Relaxed structures: Ia-3 Dy2O3(110) on Fm-3m K2O(110)

2 cells of Dy2O3(110) on 6 of K2O(110), with [001] along [1-1-1]; the film is strained by +3.8% and +3.8% in the plane and −2.7% along its normal. The learned potential PET-MAD placed the film on the substrate, for up to three pairs of terminations. DFT then relaxed up to 6 Å on each side of the interface, with the rest of the substrate held and the rest of the film rigid, and the same atoms of each slab alone.

The strained slab of Ia-3 Dy2O3(110) alone (80 Dy and 120 O atoms), relaxed in r2SCAN+rVV10:
200
Lattice="8.9541 6.3315 0 -8.9541 12.663 0 0 0 30.24" pbc="T T F"
O -0.557 1.681 6.767
O 1.583 8.25 6.838
O -0.557 11.178 6.767
O -7.371 11.416 6.838
Dy 1.345 6.072 6.991
O 5.609 10.791 7.044
O -3.345 13.956 7.044
Dy 1.345 15.569 6.991
O 1.926 3.836 7.107
O 1.926 13.333 7.106
Dy -0.58 9.02 7.154
Dy 3.857 12.099 7.167
Dy -5.098 15.264 7.167
Dy -0.579 18.517 7.154
Dy 6.366 8.678 7.308
Dy -2.588 11.844 7.308
O 6.212 6.38 7.365
O -0.657 6.595 7.393
O -2.742 9.546 7.365
O -0.657 16.093 7.393
Dy 0.674 2.466 8.435
Dy 0.674 11.963 8.435
O 4.947 3.689 8.611
O -4.007 6.855 8.611
Dy -2.089 5.517 8.704
O 2.56 6.391 8.701
O -6.394 9.557 8.701
O 2.865 11.05 8.719
O -6.09 14.215 8.719
Dy -2.089 15.015 8.704
Dy 2.478 8.736 8.8
Dy -6.476 11.902 8.8
O -1.453 3.284 8.946
O 4.736 8.341 8.912
O -4.218 11.506 8.912
O -1.453 12.781 8.946
Dy 4.846 6.023 9.017
Dy -4.109 9.188 9.017
O 0.304 9.68 9.008
O -8.651 12.846 9.008
O -0.626 6.413 10.325
O -0.626 15.91 10.325
O 1.412 3.475 10.396
O 1.412 12.972 10.396
Dy 3.69 2.868 10.453
Dy 3.69 12.365 10.453
O 6.423 6.596 10.562
Dy 6.075 8.938 10.649
O -2.531 9.762 10.562
Dy -2.879 12.104 10.649
O -3.21 4.936 10.709
Dy 1.588 5.762 10.665
O -3.21 14.434 10.708
Dy 1.587 15.259 10.665
O 3.831 5.074 10.944
O 1.786 8.055 10.867
O -5.123 8.24 10.944
Dy -0.494 8.676 10.86
O -7.168 11.221 10.867
Dy -0.494 18.174 10.86
Dy -1.601 5.544 12.231
Dy -1.601 15.042 12.231
O 4.65 8.232 12.276
O -4.304 11.398 12.276
O 2.949 11.378 12.281
O -6.006 14.544 12.281
Dy 0.745 2.786 12.449
O -1.529 3.146 12.399
Dy 5.263 5.979 12.448
Dy -3.691 9.145 12.448
Dy 0.745 12.283 12.449
O -1.529 12.643 12.399
O 0.33 0.517 12.498
O 0.33 10.014 12.498
O 0.631 5.16 12.616
O -1.766 7.814 12.618
O 0.631 14.658 12.616
O -1.766 17.311 12.618
Dy 2.563 9.15 12.664
Dy -6.391 12.316 12.664
O 3.948 4.903 13.956
O -2.894 5.178 14.035
O -5.006 8.069 13.956
Dy 5.891 9.131 14.045
Dy -3.063 12.297 14.045
O -2.894 14.675 14.035
O 1.451 7.832 14.169
O -7.503 10.998 14.169
Dy -0.644 8.925 14.265
Dy 3.835 12.09 14.265
Dy -5.119 15.256 14.265
Dy -0.644 18.423 14.265
O 6.218 6.851 14.363
O -2.736 10.017 14.363
O 1.61 3.173 14.495
Dy 1.781 5.552 14.486
O 1.61 12.67 14.495
Dy 1.78 15.05 14.486
O 3.722 9.782 14.574
O -5.232 12.948 14.574
O 0.483 0.538 15.912
O -1.915 3.192 15.916
Dy 5.103 5.534 15.866
Dy -3.851 8.699 15.866
O 0.483 10.036 15.912
O -1.915 12.689 15.916
O -1.613 7.833 16.034
O -1.613 17.331 16.034
O 0.246 5.206 16.131
Dy -2.031 5.567 16.082
Dy 2.407 8.708 16.083
Dy -6.548 11.874 16.083
O 0.246 14.703 16.131
Dy -2.031 15.065 16.082
Dy 0.317 2.812 16.299
O -4.233 6.471 16.25
O 3.019 6.452 16.253
O -5.935 9.618 16.253
Dy 0.317 12.309 16.299
O -4.233 15.968 16.25
O 3.859 9.59 17.59
O -5.095 12.756 17.59
Dy 8.178 6.001 17.679
O 5.88 6.632 17.671
Dy -0.776 9.166 17.679
O -3.075 9.797 17.671
O 1.927 3.421 17.803
O 1.927 12.919 17.803
Dy 1.595 5.761 17.901
Dy 6.075 8.924 17.9
Dy -2.879 12.089 17.9
Dy 1.595 15.259 17.901
O 1.265 8.099 17.999
O -7.689 11.265 17.999
O -2.686 4.885 18.128
Dy 3.969 11.848 18.12
O -2.686 14.383 18.128
Dy -4.986 15.014 18.12
O -0.666 1.928 18.211
O -0.666 11.425 18.211
O 0.152 5.067 19.536
O -1.532 8.178 19.55
Dy 2.891 8.718 19.499
Dy -6.063 11.884 19.499
O 0.152 14.565 19.536
O -1.532 17.676 19.55
Dy 0.798 2.791 19.708
Dy 5.219 5.947 19.693
O 2.958 6.293 19.665
Dy -3.735 9.113 19.693
O -5.997 9.459 19.665
Dy 0.798 12.288 19.708
O 4.812 3.687 19.761
O -4.143 6.853 19.761
Dy -1.945 5.99 19.895
O 5.133 8.343 19.909
O 2.71 10.995 19.866
O -3.821 11.509 19.909
O -6.244 14.16 19.866
Dy -1.945 15.488 19.895
O -0.513 1.663 21.24
O 1.538 8.294 21.232
O -0.513 11.161 21.24
O -7.416 11.46 21.232
Dy 1.396 5.911 21.332
Dy 1.396 15.409 21.332
O -3.074 4.678 21.464
O -3.074 14.175 21.464
O 1.709 3.669 21.626
Dy -0.663 8.88 21.603
O 1.709 13.167 21.626
Dy -0.663 18.377 21.603
Dy 3.768 12.129 21.654
Dy -5.186 15.295 21.654
O 6.057 6.323 21.764
O -2.897 9.489 21.764
O -0.782 6.553 21.925
Dy 6.22 8.717 21.882
Dy -2.734 11.883 21.882
O -0.782 16.051 21.925
O 2.708 10.874 23.049
O -6.246 14.04 23.049
Dy 0.571 2.204 23.055
O 2.578 6.35 23.124
O -6.376 9.515 23.124
Dy 0.571 11.702 23.055
O 5.084 3.765 23.218
Dy -2.129 5.487 23.193
O -3.87 6.931 23.218
Dy 2.397 8.74 23.192
Dy -6.557 11.905 23.192
Dy -2.129 14.984 23.193
O 4.649 8.217 23.313
O -4.305 11.383 23.313
O -1.28 3.476 23.397
Dy 4.635 5.993 23.359
Dy -4.319 9.158 23.359
O -1.28 12.974 23.397
O 0.286 9.527 23.484
O -8.668 12.693 23.484
